Relaxed structures: Fm-3m Ag(100) on I41/amd YPO4(100)

10 cells of Ag(100) on 2 of YPO4(100), with [011] along [001]; the film is strained by +4.3% and −4.9% in the plane and +0.4% along its normal. The learned potential PET-MAD placed the film on the substrate, for up to three pairs of terminations. DFT then relaxed up to 6 Å on each side of the interface, with the rest of the substrate held and the rest of the film rigid, and the same atoms of each slab alone.

The interface (Ag60O96P24Y24), relaxed in r2SCAN+rVV10:
204
Lattice="6.0219 0 0 0 13.7222 0 0 0 46.08" pbc="T T F"
O 5.505 0 7.113
O 5.03 3.429 7.113
O 5.505 6.861 7.113
O 5.03 10.29 7.113
P 4.497 0 8.235
O 3.492 1.186 8.224
O 1.023 2.244 8.223
P 0.017 3.431 8.234
O 1.021 4.618 8.22
O 3.493 5.674 8.221
P 4.497 6.861 8.235
O 3.492 8.048 8.224
O 1.023 9.105 8.223
P 0.017 10.291 8.234
O 1.021 11.479 8.22
O 3.493 12.535 8.221
Y 1.41 0 8.355
Y 3.103 3.431 8.357
Y 1.41 6.861 8.355
Y 3.103 10.292 8.357
O 5.389 -0.001 9.522
O 5.149 3.432 9.523
O 5.389 6.86 9.522
O 5.149 10.293 9.523
O 2.481 3.433 10.54
O 2.033 6.859 10.54
O 2.481 10.294 10.54
O 2.033 13.721 10.54
P 3.001 0 11.741
Y 6.004 0.001 11.737
O 3.956 1.206 11.742
O 0.559 2.226 11.742
P 1.514 3.431 11.742
Y 4.534 3.432 11.736
O 0.558 4.636 11.745
O 3.958 5.656 11.744
P 3.001 6.861 11.741
Y 6.004 6.862 11.737
O 3.956 8.067 11.742
O 0.559 9.087 11.742
P 1.514 10.292 11.742
Y 4.534 10.293 11.736
O 0.558 11.497 11.745
O 3.958 12.517 11.744
O 2.054 0 12.951
O 2.462 3.431 12.951
O 2.054 6.861 12.951
O 2.462 10.292 12.951
O 5.473 0 13.975
O 5.065 3.431 13.975
O 5.473 6.861 13.975
O 5.065 10.292 13.975
Y 1.505 0 15.178
P 4.516 0 15.178
O 3.56 1.204 15.178
O 0.956 2.227 15.178
P 0 3.431 15.178
Y 3.011 3.431 15.178
O 0.956 4.634 15.178
O 3.56 5.658 15.178
Y 1.505 6.861 15.178
P 4.516 6.861 15.178
O 3.56 8.065 15.178
O 0.956 9.088 15.178
P 0 10.292 15.178
Y 3.011 10.292 15.178
O 0.956 11.495 15.178
O 3.56 12.519 15.178
O 5.473 0 16.382
O 5.065 3.431 16.382
O 5.473 6.861 16.382
O 5.065 10.292 16.382
O 2.054 0 17.405
O 2.462 3.431 17.405
O 2.054 6.861 17.405
O 2.462 10.292 17.405
Y 0 0 18.609
P 3.011 0 18.609
O 3.967 1.204 18.609
O 0.549 2.227 18.609
P 1.505 3.431 18.609
Y 4.516 3.431 18.609
O 0.549 4.634 18.609
O 3.967 5.658 18.609
Y 0 6.861 18.609
P 3.011 6.861 18.609
O 3.967 8.065 18.609
O 0.549 9.088 18.609
P 1.505 10.292 18.609
Y 4.516 10.292 18.609
O 0.549 11.495 18.609
O 3.967 12.519 18.609
O 2.054 0 19.812
O 2.462 3.431 19.812
O 2.054 6.861 19.812
O 2.462 10.292 19.812
O 5.473 0 20.836
O 5.065 3.431 20.836
O 5.473 6.861 20.836
O 5.065 10.292 20.836
Y 1.511 0 22.036
P 4.525 0 22.049
O 3.565 1.204 22.046
O 0.951 2.225 22.042
Y 3.006 3.431 22.031
P 6.015 3.43 22.047
O 0.951 4.635 22.043
O 3.565 5.656 22.044
Y 1.511 6.86 22.033
P 4.524 6.861 22.048
O 3.565 8.066 22.045
O 0.951 9.087 22.049
Y 3.004 10.291 22.039
O 0.95 11.496 22.05
O 3.566 12.517 22.047
P 6.012 10.291 22.051
O 5.049 3.43 23.25
O 5.49 0.001 23.253
O 5.489 6.86 23.251
O 5.047 10.29 23.254
O 2.421 3.428 24.236
O 2.094 6.862 24.244
O 2.425 10.29 24.265
O 2.093 13.72 24.253
O 4.015 1.19 25.494
O 0.5 2.232 25.478
P 1.479 3.428 25.463
Y 4.461 3.429 25.473
O 0.5 4.623 25.479
O 4.016 5.667 25.486
Y 0.055 6.86 25.479
P 3.037 6.864 25.47
O 4.017 8.059 25.48
O 0.499 9.096 25.498
P 1.478 10.292 25.488
Y 4.462 10.29 25.491
O 0.498 11.486 25.493
O 4.019 12.521 25.482
Y 0.054 13.72 25.485
P 3.038 13.715 25.477
O 2.463 3.425 26.624
O 2.058 6.876 26.637
O 2.446 10.297 26.67
O 2.063 13.699 26.65
Ag 5.263 0.813 28.808
Ag 5.228 3.552 28.845
Ag 5.283 6.288 28.824
Ag 2.248 9.021 28.809
Ag 5.264 9.034 28.777
Ag 2.265 11.792 28.789
Ag 5.275 11.787 28.763
Ag 2.259 0.827 28.86
Ag 2.187 3.554 28.911
Ag 2.289 6.276 28.885
Ag 0.758 7.677 30.837
Ag 3.768 7.677 30.843
Ag 0.755 10.413 30.811
Ag 3.759 10.413 30.807
Ag 0.754 13.144 30.823
Ag 3.761 13.145 30.827
Ag 0.726 2.167 30.869
Ag 3.737 2.17 30.861
Ag 0.736 4.928 30.876
Ag 3.749 4.924 30.872
Ag 2.247 0.795 32.911
Ag 5.257 0.796 32.897
Ag 2.243 3.547 32.924
Ag 5.251 3.547 32.907
Ag 2.251 6.301 32.917
Ag 5.263 6.301 32.903
Ag 2.256 9.044 32.9
Ag 5.267 9.044 32.889
Ag 2.254 11.779 32.896
Ag 5.265 11.779 32.886
Ag 0.744 2.176 34.968
Ag 3.755 2.176 34.968
Ag 0.744 4.921 34.968
Ag 3.755 4.921 34.968
Ag 0.744 7.665 34.968
Ag 3.755 7.665 34.968
Ag 0.744 10.41 34.968
Ag 3.755 10.41 34.968
Ag 0.744 13.154 34.968
Ag 3.755 13.154 34.968
Ag 2.247 0.798 37.022
Ag 5.258 0.798 37.022
Ag 2.247 3.542 37.022
Ag 5.258 3.542 37.022
Ag 2.247 6.287 37.022
Ag 5.258 6.287 37.022
Ag 2.247 9.031 37.022
Ag 5.258 9.031 37.022
Ag 2.247 11.776 37.022
Ag 5.258 11.776 37.022
Ag 0.739 2.172 39.035
Ag 3.75 2.172 39.035
Ag 0.739 4.917 39.035
Ag 3.75 4.917 39.035
Ag 0.739 7.661 39.035
Ag 3.75 7.661 39.035
Ag 0.739 10.405 39.035
Ag 3.75 10.405 39.035
Ag 0.739 13.15 39.035
Ag 3.75 13.15 39.035

The strained slab of Fm-3m Ag(100) alone (Ag60), relaxed in r2SCAN+rVV10:
60
Lattice="6.0219 0 0 0 13.7222 0 0 0 24" pbc="T T F"
Ag 2.243 0.8 6.907
Ag 5.254 0.8 6.907
Ag 2.243 3.545 6.907
Ag 5.254 3.545 6.907
Ag 2.243 6.289 6.907
Ag 5.254 6.289 6.907
Ag 2.243 9.034 6.907
Ag 5.254 9.034 6.907
Ag 2.243 11.778 6.907
Ag 5.254 11.778 6.907
Ag 0.741 2.171 8.922
Ag 3.751 2.171 8.922
Ag 0.741 4.915 8.922
Ag 3.751 4.915 8.922
Ag 0.741 7.66 8.922
Ag 3.751 7.66 8.922
Ag 0.741 10.404 8.922
Ag 3.751 10.404 8.922
Ag 0.741 13.149 8.922
Ag 3.751 13.149 8.922
Ag 2.247 0.799 10.975
Ag 5.258 0.799 10.975
Ag 2.247 3.544 10.975
Ag 5.258 3.544 10.975
Ag 2.247 6.288 10.975
Ag 5.258 6.288 10.975
Ag 2.247 9.033 10.975
Ag 5.258 9.033 10.975
Ag 2.247 11.777 10.975
Ag 5.258 11.777 10.975
Ag 0.742 2.173 13.025
Ag 3.753 2.173 13.025
Ag 0.742 4.917 13.025
Ag 3.753 4.917 13.025
Ag 0.742 7.662 13.025
Ag 3.753 7.662 13.025
Ag 0.742 10.406 13.025
Ag 3.753 10.406 13.025
Ag 0.742 13.15 13.025
Ag 3.753 13.15 13.025
Ag 2.245 0.794 15.079
Ag 5.256 0.794 15.079
Ag 2.245 3.539 15.079
Ag 5.256 3.539 15.079
Ag 2.245 6.283 15.079
Ag 5.256 6.283 15.079
Ag 2.245 9.028 15.079
Ag 5.256 9.028 15.079
Ag 2.245 11.772 15.079
Ag 5.256 11.772 15.079
Ag 0.737 2.168 17.093
Ag 3.748 2.168 17.093
Ag 0.737 4.913 17.093
Ag 3.748 4.913 17.093
Ag 0.737 7.657 17.093
Ag 3.748 7.657 17.093
Ag 0.737 10.402 17.093
Ag 3.748 10.402 17.093
Ag 0.737 13.146 17.093
Ag 3.748 13.146 17.093
